Relaxed point defects in Bi2W3Te2O16 (C2/c)

Each is one defect in a periodic cell, named by the atoms that it adds and removes. Nearby atoms may have rearranged, and its site needn't be the most stable one. Unless it was free, the lattice is the bulk crystal's, which may come from another functional.

Zr in place of one Bi atom (Bi7O64Te8W12Zr, charge +1), loosely relaxed in r2SCAN:
92
Lattice="-10.7284 2.7849 0.0212 0 -11.1396 0 3.4697 -2.7849 10.7069" pbc="T T T"
O -4.242 -4.933 0.146
O -4.278 0.618 0.076
O -6.71 -6.259 0.313
O -6.699 -0.739 0.326
W -2.986 -6.397 0.397
W -2.993 -0.806 0.361
O -8.631 -2.527 1.101
O -8.605 -7.957 1.24
O -1.905 -4.704 1.321
O -1.811 -1.892 1.311
O -2.007 -10.245 1.364
O -1.812 -7.483 1.375
Bi -5.88 0.911 1.642
Bi -5.836 -4.608 1.694
Te -9.779 1.129 1.67
Te -9.827 -4.694 1.794
O -4.146 -6.199 2.248
O -4.097 -0.632 2.192
O -8.153 0.493 2.318
O 0.122 -3.204 2.539
O -8.25 -5.405 2.567
W -1.79 -3.541 2.647
W -1.944 -9.117 2.726
O 0.033 -8.937 2.672
O -3.832 -8.783 2.843
O -3.695 -3.237 2.79
O -6.174 -2.214 3.022
O -6.38 -7.585 3.107
O 0.65 -11.699 3.173
O 0.503 -6.279 3.162
Bi -8.489 -1.788 3.634
Zr -8.464 -7.356 3.685
Te -4.52 -1.689 3.693
Te -4.654 -7.192 3.764
O -1.76 -10.293 4.039
O -1.661 -4.695 3.983
O -1.718 -1.878 4.009
O -1.828 -7.472 4.064
O -5.545 -5.183 4.336
O -5.626 0.34 4.322
O -7.643 -9.049 4.921
W -0.638 -6.363 4.981
O -7.635 -3.522 4.991
W -0.579 -0.781 4.958
O 0.703 -10.432 5.132
O 0.628 -4.915 5.218
O -7.89 -6.239 5.286
O -7.881 -0.643 5.454
W -6.667 -10.306 5.706
O 0.356 -7.626 5.696
W -6.629 -4.748 5.731
O 0.441 -2.027 5.659
O -1.527 -11.453 6.417
O -1.619 -5.869 6.416
O -5.513 -9.204 6.671
O -5.596 -6.436 6.694
O -5.514 -3.633 6.692
O -5.581 -0.822 6.781
Te -2.742 -9.453 7.035
Bi 1.187 -9.333 6.999
Te -2.731 -3.869 7.025
Bi 1.218 -3.767 7.019
O -7.748 -4.967 7.492
O -7.77 0.666 7.527
O -1.076 -8.933 7.712
O -1.077 -3.292 7.674
O -3.548 -7.896 7.907
O -3.554 -2.315 7.936
W -5.457 -7.587 8.035
W -5.442 -1.991 8.094
O -7.36 -7.879 8.17
O -7.355 -2.333 8.18
O 0.898 -11.662 8.35
O 0.932 -6.161 8.354
O -3.184 -10.516 8.524
O -3.139 -4.944 8.51
Te 2.549 -12.219 9.023
Bi -1.365 -12.117 9.002
Te 2.591 -6.694 9.001
Bi -1.363 -6.561 9.019
O -5.427 -9.245 9.429
O -5.313 -6.428 9.365
O -5.422 -3.678 9.428
O -5.361 -0.869 9.474
O 1.448 -8.766 9.648
O 1.471 -3.108 9.639
W -4.242 -4.801 10.349
W -4.247 -10.329 10.383
O -0.502 -4.872 10.37
O -0.532 -10.452 10.45
O -3.003 -11.777 10.61
O -2.962 -6.237 10.592

Zr in place of one Bi atom (Bi7O64Te8W12Zr, charge +1), loosely relaxed in HSE06:
92
Lattice="-10.7284 2.7849 0.0212 0 -11.1396 0 3.4697 -2.7849 10.7069" pbc="T T T"
O -4.255 -4.932 0.144
O -4.289 0.613 0.067
O -6.709 -6.274 0.313
O -6.702 -0.755 0.318
W -2.985 -6.388 0.403
W -2.991 -0.8 0.365
O -8.628 -2.545 1.078
O -8.599 -7.974 1.216
O -1.929 -4.684 1.33
O -1.816 -1.873 1.319
O -2.038 -10.223 1.368
O -1.825 -7.466 1.386
Bi -5.907 0.883 1.617
Bi -5.855 -4.635 1.663
Te -9.78 1.144 1.684
Te -9.834 -4.697 1.818
O -4.161 -6.197 2.24
O -4.102 -0.633 2.179
O -8.157 0.494 2.291
O 0.112 -3.181 2.52
O -8.269 -5.437 2.562
W -1.786 -3.527 2.648
W -1.955 -9.105 2.728
O 0.005 -8.924 2.657
O -3.678 -3.217 2.816
O -3.83 -8.764 2.869
O -6.378 -7.578 3.132
O -6.16 -2.204 3.052
O 0.667 -11.688 3.181
O 0.511 -6.282 3.178
Zr -8.436 -7.369 3.709
Bi -8.459 -1.806 3.656
Te -4.503 -1.674 3.685
Te -4.651 -7.18 3.759
O -1.754 -10.275 4.032
O -1.642 -4.675 3.979
O -1.708 -1.856 4.002
O -1.826 -7.452 4.062
O -5.617 0.332 4.35
O -5.552 -5.21 4.354
O -7.63 -9.053 4.92
W -0.641 -6.352 4.975
O -7.623 -3.531 4.989
W -0.574 -0.766 4.952
O 0.71 -10.425 5.132
O 0.641 -4.914 5.215
O -7.903 -6.239 5.287
O -7.896 -0.634 5.442
W -6.668 -10.308 5.708
O 0.346 -7.611 5.697
W -6.632 -4.757 5.739
O 0.434 -2.012 5.657
O -1.523 -11.438 6.394
O -1.621 -5.85 6.393
O -5.522 -9.222 6.68
O -5.617 -6.452 6.702
O -5.519 -3.655 6.693
O -5.6 -0.843 6.78
Te -2.753 -9.466 7.042
Bi 1.155 -9.306 6.967
Te -2.741 -3.878 7.035
Bi 1.188 -3.736 6.986
O -7.756 -4.965 7.481
O -7.776 0.664 7.514
O -1.087 -3.3 7.646
O -1.087 -8.934 7.678
O -3.563 -7.914 7.88
O -3.568 -2.333 7.914
W -5.459 -7.598 8.035
W -5.443 -2 8.091
O -7.345 -7.898 8.198
O -7.341 -2.35 8.199
O 0.907 -11.68 8.378
O 0.94 -6.171 8.378
O -3.168 -10.514 8.536
O -3.129 -4.946 8.521
Te 2.561 -12.235 9.016
Bi -1.336 -12.093 9.026
Te 2.602 -6.703 8.991
Bi -1.338 -6.534 9.044
O -5.415 -9.264 9.43
O -5.292 -6.451 9.361
O -5.414 -3.698 9.416
O -5.337 -0.885 9.464
O 1.447 -8.752 9.674
O 1.474 -3.099 9.663
W -4.246 -4.811 10.344
O -0.525 -10.44 10.45
W -4.242 -10.339 10.378
O -0.493 -4.863 10.371
O -2.988 -11.78 10.611
O -2.949 -6.241 10.592

Zr in place of one Bi atom (Bi7O64Te8W12Zr, atomic moments summing to 1 μB), loosely relaxed in HSE06:
92
Lattice="-10.7284 2.7849 0.0212 0 -11.1396 0 3.4697 -2.7849 10.7069" pbc="T T T"
O -4.301 0.608 0.049
O -4.26 -4.941 0.136
O -6.727 -6.258 0.314
O -6.696 -0.768 0.325
W -2.99 -6.389 0.405
W -3.005 -0.807 0.353
O -8.628 -2.557 1.079
O -8.626 -7.954 1.195
O -1.93 -4.693 1.332
O -1.829 -1.882 1.306
O -2.056 -10.217 1.368
O -1.832 -7.467 1.396
Bi -5.917 0.881 1.618
Bi -5.836 -4.628 1.662
Te -9.763 1.145 1.67
Te -9.865 -4.707 1.828
O -4.17 -6.204 2.236
O -4.1 -0.63 2.179
O -8.135 0.523 2.269
O 0.116 -3.179 2.494
O -8.296 -5.447 2.56
W -1.76 -3.523 2.641
W -1.988 -9.111 2.738
O -0.017 -8.932 2.667
O -3.661 -3.223 2.816
O -3.844 -8.758 2.879
O -6.395 -7.574 3.129
O -6.116 -2.224 3.074
O 0.668 -11.69 3.163
O 0.499 -6.296 3.191
Zr -8.456 -7.352 3.698
Te -4.46 -1.677 3.687
Te -4.683 -7.149 3.78
Bi -8.367 -1.961 3.774
O -1.773 -10.288 4.034
O -1.622 -4.67 3.978
O -1.709 -1.867 3.986
O -1.841 -7.451 4.074
O -5.53 -5.221 4.286
O -5.61 0.333 4.357
O -7.631 -9.073 4.922
W -0.65 -6.355 4.98
O -7.579 -3.611 5.042
W -0.568 -0.783 4.954
O 0.694 -10.449 5.133
O 0.659 -4.943 5.249
O -7.934 -6.251 5.265
O -7.868 -0.658 5.472
O 0.45 -2.044 5.624
W -6.662 -10.308 5.712
O 0.317 -7.62 5.701
W -6.515 -4.859 5.795
O -1.517 -11.502 6.387
O -1.62 -5.823 6.402
O -5.674 -6.397 6.629
O -5.525 -9.206 6.686
O -5.466 -3.654 6.701
O -5.578 -0.844 6.785
Bi 1.223 -9.318 6.961
Te -2.734 -3.868 7.037
Bi 1.186 -3.726 7.004
Te -2.752 -9.381 7.067
O -7.764 -4.954 7.502
O -7.776 0.67 7.52
O -1.071 -8.922 7.716
O -1.081 -3.283 7.652
O -3.503 -7.804 7.805
O -3.553 -2.322 7.937
O -7.463 -7.847 8.108
W -5.5 -7.628 8.078
W -5.434 -2 8.096
O -7.328 -2.344 8.192
O 0.852 -11.709 8.336
O 0.931 -6.147 8.373
O -3.185 -10.466 8.541
O -3.124 -4.932 8.52
Te 2.529 -12.178 8.976
Bi -1.367 -12.087 9.01
Te 2.586 -6.685 8.989
Bi -1.381 -6.561 9.005
O -5.306 -6.427 9.345
O -5.431 -9.231 9.416
O -5.409 -3.685 9.429
O -5.338 -0.866 9.455
O 1.45 -8.757 9.683
O 1.47 -3.119 9.66
W -4.25 -10.323 10.369
O -0.512 -4.869 10.373
W -4.251 -4.819 10.351
O -0.52 -10.449 10.451
O -3.008 -11.761 10.618
O -2.961 -6.25 10.576
